Relaxed surfaces of NiPd6Sb (P4/nmm)

Miller indices refer to the conventional cell with roughly a = 4.0 Å, c = 14.9 Å. A slab's termination, or an adsorbate's site, needn't be the most stable one. Unless it was free, the lattice is the bulk crystal's, which may come from another functional.

A (001) slab (4 Ni, 24 Pd and 4 Sb atoms, net moment 0.7 μB), relaxed in r2SCAN with the first 20 atoms held:
32
Lattice="4.0298 0 0 0 4.0298 0 0 0 41.9856" pbc="T T F"
Pd 3.022 1.007 12.92
Pd 1.007 3.022 12.92
Sb 3.022 3.022 14.777
Pd 1.007 1.007 14.873
Pd 3.022 1.007 16.82
Pd 1.007 3.022 16.82
Ni 1.007 1.007 18.405
Ni 3.022 3.022 18.434
Pd 3.022 1.007 20.019
Pd 1.007 3.022 20.019
Pd 3.022 3.022 21.966
Sb 1.007 1.007 22.062
Pd 3.022 1.007 23.919
Pd 1.007 3.022 23.919
Pd 1.007 1.007 25.847
Pd 3.022 3.022 25.819
Pd 3.022 1.007 27.746
Pd 1.007 3.022 27.746
Sb 3.022 3.022 29.604
Pd 1.007 1.007 29.699
Pd 3.022 3.022 7.154
Sb 1.007 1.007 7.301
Pd 3.022 1.007 9.098
Pd 1.007 3.022 9.098
Pd 1.007 1.007 11.018
Pd 3.022 3.022 10.985
Pd 3.022 1.007 31.652
Pd 1.007 3.022 31.652
Ni 1.007 1.007 33.271
Ni 3.022 3.022 33.295
Pd 3.022 1.007 34.82
Pd 1.007 3.022 34.82

A (100) slab (12 Ni, 72 Pd and 12 Sb atoms), relaxed in r2SCAN:
96
Lattice="4.0298 0 0 0 29.6525 0 0 0 24.3544" pbc="T T F"
Pd 3.022 1.695 7.161
Sb 1.007 3.64 7.18
Pd 3.022 5.419 7.152
Pd 1.007 7.318 7.231
Pd 3.022 9.207 7.171
Pd 1.007 11.278 7.174
Pd 3.022 13.305 7.21
Pd 3.022 16.521 7.161
Sb 1.007 18.466 7.18
Pd 3.022 20.246 7.152
Pd 1.007 22.145 7.231
Pd 3.022 24.033 7.171
Pd 1.007 26.105 7.174
Pd 3.022 28.131 7.21
Ni 1.007 0.02 7.276
Ni 1.007 14.846 7.276
Sb 3.022 11.144 8.961
Sb 3.022 25.971 8.961
Pd 1.007 9.263 9.122
Pd 1.007 24.09 9.122
Ni 3.022 0.05 9.174
Pd 1.007 1.697 9.184
Pd 3.022 3.584 9.202
Pd 1.007 5.456 9.199
Pd 3.022 7.333 9.189
Pd 1.007 13.27 9.179
Ni 3.022 14.876 9.174
Pd 1.007 16.524 9.184
Pd 3.022 18.41 9.202
Pd 1.007 20.282 9.199
Pd 3.022 22.159 9.189
Pd 1.007 28.096 9.179
Pd 3.022 9.326 11.111
Pd 1.007 11.261 11.063
Pd 3.022 24.153 11.111
Pd 1.007 26.087 11.063
Ni 1.007 0.014 11.185
Pd 3.022 1.64 11.196
Pd 3.022 5.478 11.23
Pd 1.007 7.404 11.183
Pd 3.022 13.205 11.17
Ni 1.007 14.84 11.185
Pd 3.022 16.466 11.196
Pd 3.022 20.305 11.23
Pd 1.007 22.231 11.183
Pd 3.022 28.031 11.17
Sb 1.007 3.639 11.259
Sb 1.007 18.466 11.259
Pd 1.007 9.348 13.125
Sb 3.022 11.187 13.096
Pd 1.007 24.174 13.125
Sb 3.022 26.013 13.096
Pd 1.007 1.621 13.184
Pd 1.007 5.5 13.244
Pd 3.022 7.422 13.172
Pd 1.007 13.186 13.158
Ni 3.022 14.813 13.17
Pd 1.007 16.448 13.184
Pd 1.007 20.326 13.244
Pd 3.022 22.248 13.172
Pd 1.007 28.013 13.158
Ni 3.022 29.639 13.17
Pd 3.022 3.566 13.291
Pd 3.022 18.392 13.291
Pd 3.022 1.557 15.176
Pd 3.022 5.563 15.233
Pd 1.007 7.494 15.165
Pd 3.022 9.371 15.155
Pd 1.007 11.242 15.152
Pd 3.022 13.129 15.17
Ni 1.007 14.776 15.18
Pd 3.022 16.383 15.176
Pd 3.022 20.389 15.233
Pd 1.007 22.32 15.165
Pd 3.022 24.197 15.155
Pd 1.007 26.069 15.152
Pd 3.022 27.955 15.17
Ni 1.007 29.603 15.18
Sb 1.007 3.682 15.394
Sb 1.007 18.508 15.394
Pd 1.007 1.521 17.145
Pd 3.022 7.508 17.124
Ni 3.022 14.806 17.079
Pd 1.007 16.348 17.145
Pd 3.022 22.334 17.124
Ni 3.022 29.632 17.079
Pd 3.022 3.548 17.18
Pd 1.007 5.62 17.184
Pd 1.007 9.407 17.202
Sb 3.022 11.186 17.175
Pd 1.007 13.131 17.194
Pd 3.022 18.374 17.18
Pd 1.007 20.446 17.184
Pd 1.007 24.233 17.202
Sb 3.022 26.012 17.175
Pd 1.007 27.957 17.194

A (101) slab (12 Ni, 72 Pd and 12 Sb atoms), relaxed in r2SCAN:
96
Lattice="4.0298 0 0 0 30.7283 0 0 0 25.9798" pbc="T T F"
Sb 3.022 3.786 7.257
Sb 3.022 19.15 7.257
Pd 1.007 5.512 7.638
Pd 1.007 20.876 7.638
Pd 3.022 13.674 7.909
Pd 3.022 29.038 7.909
Pd 3.022 7.274 8.161
Pd 3.022 22.638 8.161
Pd 3.022 1.29 8.523
Ni 1.007 15.067 8.484
Pd 3.022 16.654 8.523
Ni 1.007 30.431 8.484
Pd 1.007 9.105 8.571
Pd 1.007 24.469 8.571
Pd 1.007 3.117 8.946
Pd 1.007 18.481 8.946
Pd 3.022 11.072 9.067
Pd 3.022 26.436 9.067
Pd 3.022 4.964 9.623
Pd 3.022 20.328 9.623
Pd 1.007 12.936 9.703
Pd 1.007 28.3 9.703
Pd 1.007 6.784 10.081
Pd 1.007 22.148 10.081
Ni 3.022 14.63 10.163
Ni 3.022 29.994 10.163
Pd 3.022 8.643 10.477
Pd 3.022 24.007 10.477
Pd 1.007 0.961 10.652
Pd 1.007 16.325 10.652
Sb 1.007 10.453 10.827
Sb 1.007 25.817 10.827
Sb 3.022 2.697 11.112
Sb 3.022 18.061 11.112
Pd 1.007 4.434 11.547
Pd 1.007 19.798 11.547
Pd 3.022 12.533 11.588
Pd 3.022 27.897 11.588
Pd 3.022 6.341 12.037
Ni 1.007 14.094 12.014
Pd 3.022 21.705 12.037
Ni 1.007 29.458 12.014
Pd 3.022 0.278 12.533
Pd 1.007 8.2 12.461
Pd 3.022 15.642 12.533
Pd 1.007 23.564 12.461
Pd 3.022 10.083 12.808
Pd 3.022 25.448 12.808
Pd 1.007 2.11 13.172
Pd 1.007 17.474 13.172
Pd 1.007 11.916 13.447
Pd 1.007 27.28 13.447
Pd 3.022 3.994 13.519
Pd 3.022 19.358 13.519
Pd 1.007 5.853 13.943
Pd 1.007 21.217 13.943
Ni 3.022 13.463 13.966
Ni 3.022 28.827 13.966
Pd 3.022 7.76 14.433
Pd 1.007 15.025 14.392
Pd 3.022 23.124 14.433
Pd 1.007 30.389 14.392
Sb 1.007 9.497 14.868
Sb 1.007 24.861 14.868
Sb 3.022 1.74 15.152
Sb 3.022 17.105 15.152
Pd 3.022 11.233 15.328
Pd 3.022 26.597 15.328
Pd 1.007 3.551 15.503
Pd 1.007 18.915 15.503
Ni 1.007 12.927 15.816
Ni 1.007 28.291 15.816
Pd 3.022 5.409 15.899
Pd 3.022 20.774 15.899
Pd 3.022 14.622 16.277
Pd 3.022 29.986 16.277
Pd 1.007 7.229 16.356
Pd 1.007 22.593 16.356
Pd 1.007 1.121 16.913
Pd 1.007 16.486 16.913
Pd 3.022 9.077 17.034
Pd 3.022 24.441 17.034
Pd 3.022 3.088 17.409
Pd 3.022 18.453 17.409
Pd 1.007 10.904 17.457
Ni 3.022 12.491 17.496
Pd 1.007 26.268 17.457
Ni 3.022 27.855 17.496
Pd 1.007 4.919 17.819
Pd 1.007 20.283 17.819
Pd 1.007 13.884 18.07
Pd 1.007 29.248 18.07
Pd 3.022 6.681 18.342
Pd 3.022 22.045 18.342
Sb 1.007 8.408 18.723
Sb 1.007 23.772 18.723

A (102) slab (12 Ni, 72 Pd and 12 Sb atoms), relaxed in r2SCAN with the first 40 atoms held:
96
Lattice="4.0298 0 0 0 33.7505 0 0 0 24.959" pbc="T T F"
Pd 1.007 1.887 10.588
Pd 1.007 18.762 10.588
Pd 3.022 6.275 10.68
Pd 1.007 10.6 10.738
Pd 3.022 23.15 10.68
Pd 1.007 27.475 10.738
Pd 3.022 14.989 10.83
Pd 3.022 31.864 10.83
Sb 3.022 3.681 11.564
Pd 1.007 7.944 11.588
Ni 1.007 16.407 11.601
Sb 3.022 20.556 11.564
Pd 1.007 24.82 11.588
Ni 1.007 33.282 11.601
Pd 3.022 12.316 11.671
Pd 3.022 29.191 11.671
Pd 3.022 0.924 12.358
Pd 3.022 17.8 12.358
Pd 1.007 5.313 12.451
Pd 3.022 9.638 12.508
Pd 1.007 22.188 12.451
Pd 3.022 26.513 12.508
Pd 1.007 14.026 12.601
Pd 1.007 30.901 12.601
Pd 1.007 2.635 13.288
Pd 1.007 19.51 13.288
Pd 3.022 7.006 13.371
Sb 1.007 11.27 13.395
Ni 3.022 15.419 13.358
Pd 3.022 23.882 13.371
Sb 1.007 28.145 13.395
Ni 3.022 32.294 13.358
Pd 1.007 16.837 14.129
Pd 1.007 33.713 14.129
Pd 3.022 4.351 14.221
Pd 3.022 21.226 14.221
Pd 1.007 8.675 14.279
Pd 1.007 25.551 14.279
Pd 3.022 13.064 14.371
Pd 3.022 29.939 14.371
Pd 3.022 8.127 7.298
Pd 3.022 25.002 7.298
Pd 3.022 0.063 7.455
Pd 3.022 16.938 7.455
Ni 1.007 1.406 8.143
Sb 3.022 5.606 8.097
Ni 1.007 18.281 8.143
Sb 3.022 22.481 8.097
Pd 1.007 9.786 8.15
Pd 3.022 14.2 8.172
Pd 1.007 26.661 8.15
Pd 3.022 31.075 8.172
Pd 3.022 2.842 8.726
Pd 3.022 19.717 8.726
Pd 1.007 7.176 8.876
Pd 3.022 11.492 8.938
Pd 1.007 24.051 8.876
Pd 3.022 28.367 8.938
Pd 1.007 15.884 9.094
Pd 1.007 32.759 9.094
Pd 1.007 4.512 9.639
Sb 1.007 13.161 9.645
Pd 1.007 21.387 9.639
Sb 1.007 30.036 9.645
Ni 3.022 0.468 9.856
Pd 3.022 8.909 9.885
Ni 3.022 17.343 9.856
Pd 3.022 25.785 9.885
Pd 1.007 6.041 15.074
Ni 1.007 14.483 15.103
Pd 1.007 22.917 15.074
Ni 1.007 31.358 15.103
Sb 3.022 1.79 15.314
Pd 3.022 10.439 15.321
Sb 3.022 18.665 15.314
Pd 3.022 27.314 15.321
Pd 3.022 15.942 15.865
Pd 3.022 32.817 15.865
Pd 1.007 3.459 16.021
Pd 1.007 20.334 16.021
Pd 3.022 7.775 16.083
Pd 3.022 24.65 16.083
Pd 1.007 12.108 16.233
Pd 1.007 28.984 16.233
Pd 1.007 0.75 16.787
Pd 3.022 5.165 16.809
Ni 3.022 13.545 16.816
Pd 1.007 17.626 16.787
Pd 3.022 22.04 16.809
Ni 3.022 30.42 16.816
Sb 1.007 9.345 16.862
Sb 1.007 26.22 16.862
Pd 1.007 14.888 17.504
Pd 1.007 31.763 17.504
Pd 1.007 6.824 17.661
Pd 1.007 23.699 17.661
